Relaxed surfaces of YSr2S3 (I4/mmm)

Miller indices refer to the conventional cell with roughly a = 4.1 Å, c = 17.3 Å. A slab's termination, or an adsorbate's site, needn't be the most stable one. Unless it was free, the lattice is the bulk crystal's, which may come from another functional.

A (001) slab (6 S, 4 Sr and 2 Y atoms), relaxed in PBEsol:
12
Lattice="4.0805 0 0 0 4.0805 0 0 0 29.8026" pbc="T T F"
Sr 0 0 7.765
S 2.04 2.04 7.783
S 0 0 10.582
Y 2.04 2.04 10.587
S 2.04 2.04 13.342
Sr 0 0 13.461
Sr 2.04 2.04 16.341
S 0 0 16.46
Y 0 0 19.216
S 2.04 2.04 19.221
S 0 0 22.019
Sr 2.04 2.04 22.038

A (001) slab with S2Sr2 beyond the crystal's formula (5 S, 4 Sr and 1 Y atoms), relaxed in PBEsol:
10
Lattice="4.0805 0 0 0 4.0805 0 0 0 27.1686" pbc="T T F"
S 0 0 7.722
Sr 2.04 2.04 7.815
Sr 0 0 10.707
S 2.04 2.04 10.81
S 0 0 13.584
Y 2.04 2.04 13.584
S 2.04 2.04 16.359
Sr 0 0 16.462
S 0 0 19.447
Sr 2.04 2.04 19.353
